Relaxed structures: Pnma SnS(100) on P-3m1 CaMg2Bi2(01-11)

7 cells of SnS(100) on 3 of CaMg2Bi2(01-11), with [02-1] along [1-213]; the film is strained by +3.2% and −2.7% in the plane and −0.1% along its normal. The learned potential PET-MAD placed the film on the substrate, for up to three pairs of terminations. DFT then relaxed up to 6 Å on each side of the interface, with the rest of the substrate held and the rest of the film rigid, and the same atoms of each slab alone.

The interface (42 Bi, 21 Ca, 42 Mg, 56 S and 56 Sn atoms), relaxed in r2SCAN+rVV10:
217
Lattice="-2.367 8.6799 0 -14.2023 0 0 0 0 61.44" pbc="T T F"
Bi -11.834 5.555 6.836
Bi -7.1 5.555 6.836
Bi -2.366 5.555 6.836
Mg -14.201 5.758 8.433
Mg -9.467 5.758 8.433
Mg -4.733 5.758 8.433
Mg -11.834 7.734 8.623
Mg -7.1 7.734 8.623
Mg -2.366 7.734 8.623
Ca -11.832 3.083 8.84
Ca -7.098 3.083 8.84
Ca -2.364 3.083 8.84
Bi -11.833 0.003 9.971
Bi -7.099 0.003 9.971
Bi -2.365 0.003 9.971
Bi -14.202 3.921 10.77
Bi -9.468 3.921 10.77
Bi -4.734 3.921 10.77
Mg -14.2 6.594 12.043
Mg -9.466 6.594 12.043
Mg -4.731 6.594 12.043
Ca -14.199 0.971 12.21
Ca -9.465 0.971 12.21
Ca -4.731 0.971 12.21
Mg -11.835 4.152 12.383
Mg -7.101 4.152 12.383
Mg -2.367 4.152 12.383
Bi -11.835 6.763 13.782
Bi -7.101 6.763 13.782
Bi -2.367 6.763 13.782
Bi -11.835 1.986 14.323
Bi -7.101 1.986 14.323
Bi -2.367 1.986 14.323
Mg -11.835 4.597 15.722
Mg -7.101 4.597 15.722
Mg -2.367 4.597 15.722
Ca -14.202 7.746 15.86
Ca -9.468 7.746 15.86
Ca -4.734 7.746 15.86
Mg -14.202 2.216 15.997
Mg -9.468 2.216 15.997
Mg -4.734 2.216 15.997
Bi -14.202 4.827 17.396
Bi -9.468 4.827 17.396
Bi -4.734 4.827 17.396
Bi -14.202 0.049 17.937
Bi -9.468 0.049 17.937
Bi -4.734 0.049 17.937
Mg -14.202 2.66 19.336
Mg -9.468 2.66 19.336
Mg -4.734 2.66 19.336
Ca -11.835 5.809 19.473
Ca -7.101 5.809 19.473
Ca -2.367 5.809 19.473
Mg -11.835 0.279 19.611
Mg -7.101 0.279 19.611
Mg -2.367 0.279 19.611
Bi -11.835 2.89 21.01
Bi -7.101 2.89 21.01
Bi -2.367 2.89 21.01
Bi -14.202 6.793 21.551
Bi -9.468 6.793 21.551
Bi -4.734 6.793 21.551
Mg -11.835 0.724 22.95
Mg -7.101 0.724 22.95
Mg -2.367 0.724 22.95
Ca -14.202 3.873 23.087
Ca -9.468 3.873 23.087
Ca -4.734 3.873 23.087
Mg -11.835 7.022 23.224
Mg -7.101 7.022 23.224
Mg -2.367 7.022 23.224
Bi -14.202 0.954 24.623
Bi -9.468 0.954 24.623
Bi -4.734 0.954 24.623
Bi -11.835 4.856 25.164
Bi -7.101 4.856 25.164
Bi -2.367 4.856 25.164
Mg -11.858 7.465 26.496
Mg -7.113 7.467 26.496
Mg -2.385 7.467 26.501
Ca -11.842 1.943 26.713
Ca -7.108 1.947 26.71
Ca -2.373 1.944 26.715
Mg -14.206 5.023 26.913
Mg -9.473 5.029 26.902
Mg -4.739 5.03 26.91
Bi -14.227 7.71 28.138
Bi -9.489 7.713 28.12
Bi -4.755 7.711 28.14
Bi -14.208 2.86 28.913
Bi -9.483 2.874 28.902
Bi -4.753 2.872 28.902
Ca -11.855 8.534 30.062
Ca -7.137 8.539 30.065
Ca -2.395 8.516 30.098
Mg -2.39 3.799 30.247
Mg -11.851 3.781 30.29
Mg -7.126 3.799 30.267
Mg -14.244 5.8 30.411
Mg -9.515 5.812 30.395
Mg -4.773 5.815 30.429
Bi -11.881 6.025 31.968
Bi -7.161 6.033 31.977
Bi -2.407 5.992 31.995
Sn -2.363 0.035 34.915
Sn -6.761 1.293 34.866
Sn -11.173 2.554 34.881
Sn -1.327 3.798 34.91
Sn -5.696 5.016 34.911
Sn -10.096 6.219 34.92
Sn -14.518 7.455 34.938
S -13.34 1.12 35.225
S -3.519 2.373 35.233
S -11.299 8.558 35.223
S -7.907 3.61 35.253
S -6.9 7.327 35.344
S -12.318 4.849 35.362
S -2.509 6.09 35.411
S -6.235 1.131 37.406
S -10.619 2.363 37.414
S -15.027 3.606 37.489
S -5.229 4.85 37.536
S -9.606 6.088 37.524
S -13.989 7.333 37.494
S -4.204 8.579 37.459
Sn -9.428 0.046 37.803
Sn -13.843 1.289 37.812
Sn -4.045 2.534 37.816
Sn -8.425 3.764 37.825
Sn -12.838 4.999 37.907
Sn -3.056 6.25 37.944
Sn -7.431 7.493 37.888
Sn -3.363 0.347 40.485
Sn -7.759 1.587 40.485
Sn -12.155 2.827 40.485
Sn -2.348 4.067 40.485
Sn -6.744 5.307 40.485
Sn -11.14 6.547 40.485
Sn -15.536 7.787 40.485
S -10.982 0.495 40.834
S -1.176 1.735 40.834
S -5.572 2.975 40.834
S -9.968 4.215 40.834
S -14.363 5.455 40.834
S -4.557 6.695 40.834
S -8.953 7.935 40.834
S -3.883 0.496 43.079
S -8.279 1.736 43.079
S -12.675 2.976 43.079
S -2.868 4.216 43.079
S -7.264 5.456 43.079
S -11.66 6.696 43.079
S -16.056 7.936 43.079
Sn -10.469 0.344 43.428
Sn -0.662 1.584 43.428
Sn -5.058 2.824 43.428
Sn -9.454 4.064 43.428
Sn -13.85 5.304 43.428
Sn -4.044 6.544 43.428
Sn -8.44 7.784 43.428
Sn -2.336 0.058 46.059
Sn -6.731 1.298 46.059
Sn -11.127 2.538 46.059
Sn -1.321 3.778 46.059
Sn -5.717 5.018 46.059
Sn -10.113 6.258 46.059
Sn -14.509 7.498 46.059
S -13.316 1.151 46.416
S -3.509 2.392 46.416
S -7.905 3.631 46.416
S -12.301 4.872 46.416
S -2.495 6.112 46.416
S -6.891 7.351 46.416
S -11.287 8.591 46.416
S -6.215 1.151 48.652
S -10.611 2.391 48.652
S -15.007 3.631 48.652
S -5.201 4.871 48.652
S -9.597 6.111 48.652
S -13.993 7.351 48.652
S -4.186 8.591 48.652
Sn -9.439 0.06 49.011
Sn -13.835 1.3 49.011
Sn -4.029 2.539 49.011
Sn -8.425 3.78 49.011
Sn -12.821 5.019 49.011
Sn -3.014 6.26 49.011
Sn -7.41 7.5 49.011
Sn -3.402 0.37 51.672
Sn -7.798 1.61 51.672
Sn -12.194 2.85 51.672
Sn -2.388 4.09 51.672
Sn -6.784 5.33 51.672
Sn -11.18 6.57 51.672
Sn -15.576 7.81 51.672
S -11.015 0.524 52.034
S -1.209 1.764 52.034
S -5.605 3.004 52.034
S -10.001 4.244 52.034
S -14.397 5.484 52.034
S -4.59 6.724 52.034
S -8.986 7.964 52.034
S -3.925 0.527 54.224
S -8.321 1.767 54.224
S -12.717 3.007 54.224
S -2.91 4.247 54.224
S -7.306 5.487 54.224
S -11.702 6.727 54.224
S -16.098 7.967 54.224
Sn -10.515 0.37 54.598
Sn -0.708 1.61 54.598
Sn -5.104 2.85 54.598
Sn -9.5 4.09 54.598
Sn -13.896 5.33 54.598
Sn -4.09 6.57 54.598
Sn -8.486 7.81 54.598

The strained slab of Pnma SnS(100) alone (56 S and 56 Sn atoms), relaxed in r2SCAN+rVV10:
112
Lattice="-2.367 8.6799 0 -14.2023 0 0 0 0 33.6" pbc="T T F"
Sn -2.376 0.052 6.968
Sn -6.771 1.292 6.968
Sn -11.168 2.532 6.968
Sn -1.361 3.772 6.968
Sn -5.757 5.012 6.968
Sn -10.153 6.252 6.968
Sn -14.549 7.492 6.968
S -13.36 1.133 7.333
S -3.554 2.373 7.333
S -7.95 3.613 7.333
S -12.346 4.853 7.333
S -2.54 6.093 7.333
S -6.936 7.333 7.333
S -11.331 8.573 7.333
S -6.271 1.139 9.521
S -10.666 2.379 9.521
S -15.062 3.619 9.521
S -5.256 4.859 9.521
S -9.652 6.099 9.521
S -14.048 7.339 9.521
S -4.242 8.579 9.521
Sn -9.487 0.055 9.893
Sn -13.882 1.295 9.893
Sn -4.076 2.535 9.893
Sn -8.472 3.775 9.893
Sn -12.868 5.015 9.893
Sn -3.062 6.255 9.893
Sn -7.458 7.495 9.893
Sn -3.439 0.367 12.538
Sn -7.835 1.607 12.538
Sn -12.231 2.847 12.538
Sn -2.425 4.087 12.538
Sn -6.821 5.327 12.538
Sn -11.217 6.567 12.538
Sn -15.613 7.807 12.538
S -11.058 0.515 12.886
S -1.252 1.756 12.886
S -5.648 2.995 12.886
S -10.044 4.236 12.886
S -14.44 5.476 12.886
S -4.634 6.715 12.886
S -9.03 7.955 12.886
S -3.959 0.516 15.132
S -8.355 1.756 15.132
S -12.751 2.996 15.132
S -2.945 4.236 15.132
S -7.341 5.476 15.132
S -11.736 6.716 15.132
S -16.133 7.956 15.132
Sn -10.545 0.365 15.48
Sn -0.739 1.605 15.48
Sn -5.135 2.845 15.48
Sn -9.531 4.085 15.48
Sn -13.927 5.325 15.48
Sn -4.12 6.565 15.48
Sn -8.516 7.805 15.48
Sn -2.412 0.079 18.111
Sn -6.808 1.319 18.111
Sn -11.204 2.559 18.111
Sn -1.397 3.799 18.111
Sn -5.793 5.039 18.111
Sn -10.189 6.279 18.111
Sn -14.585 7.519 18.111
S -13.392 1.172 18.468
S -3.586 2.412 18.468
S -7.982 3.652 18.468
S -12.378 4.892 18.468
S -2.571 6.132 18.468
S -6.967 7.372 18.468
S -11.363 8.612 18.468
S -6.292 1.172 20.704
S -10.687 2.412 20.704
S -15.083 3.652 20.704
S -5.277 4.892 20.704
S -9.673 6.132 20.704
S -14.069 7.372 20.704
S -4.263 8.612 20.704
Sn -9.516 0.08 21.063
Sn -13.912 1.32 21.063
Sn -4.105 2.56 21.063
Sn -8.501 3.8 21.063
Sn -12.897 5.04 21.063
Sn -3.091 6.28 21.063
Sn -7.487 7.52 21.063
Sn -3.479 0.391 23.725
Sn -7.875 1.631 23.725
Sn -12.27 2.871 23.725
Sn -2.464 4.111 23.725
Sn -6.86 5.351 23.725
Sn -11.256 6.591 23.725
Sn -15.652 7.831 23.725
S -11.092 0.545 24.086
S -1.285 1.785 24.086
S -5.681 3.025 24.086
S -10.077 4.265 24.086
S -14.473 5.505 24.086
S -4.667 6.745 24.086
S -9.063 7.985 24.086
S -4.001 0.548 26.277
S -8.397 1.788 26.277
S -12.793 3.028 26.277
S -2.987 4.268 26.277
S -7.383 5.508 26.277
S -11.779 6.748 26.277
S -16.174 7.988 26.277
Sn -10.591 0.391 26.65
Sn -0.785 1.631 26.65
Sn -5.181 2.871 26.65
Sn -9.577 4.111 26.65
Sn -13.973 5.351 26.65
Sn -4.166 6.591 26.65
Sn -8.562 7.831 26.65
